Relaxed crystal structures

InN (P63mc), relaxed in r2SCAN+rVV10:
{"group": "P6_3mc", "cell": {"a": 3.528, "c": 17.224}, "sites": [["In", "2a", 0, 0, 0], ["In", "2b", "1/3", "2/3", 0.1663], ["In", "2b", "1/3", "2/3", 0.8332], ["N", "2a", 0, 0, 0.1252], ["N", "2b", "1/3", "2/3", 0.2918], ["N", "2b", "1/3", "2/3", 0.9587]]}

TlIn7N8 (P3m1), relaxed in r2SCAN+rVV10:
{"group": "P3m1", "cell": {"a": 7.106, "c": 5.74}, "sites": [["Tl", "1a", 0, 0, 0], ["In", "3d", 0.5006, 0.4994, 0.0012], ["In", "1c", "2/3", "1/3", 0.5007], ["In", "3d", 0.1678, 0.8322, 0.4997], ["N", "1a", 0, 0, 0.3938], ["N", "3d", 0.5005, 0.4995, 0.3784], ["N", "1c", "2/3", "1/3", 0.8789], ["N", "3d", 0.1719, 0.8281, 0.8758]]}

ZnIn2SnN4 (I-42m), relaxed in r2SCAN+rVV10:
{"group": "I-42m", "cell": {"a": 4.86, "c": 9.764}, "sites": [["Zn", "2a", 0, 0, 0], ["Sn", "2b", 0, 0, 0.5], ["In", "4d", 0, 0.5, 0.25], ["N", "8i", 0.249, 0.249, 0.1178]]}

InN (P42/mnm), relaxed in r2SCAN+rVV10:
{"group": "P4_2/mnm", "cell": {"a": 6.039, "c": 3.545}, "sites": [["In", "4f", 0.1831, 0.1831, 0], ["N", "4g", 0.1793, 0.8207, 0]]}
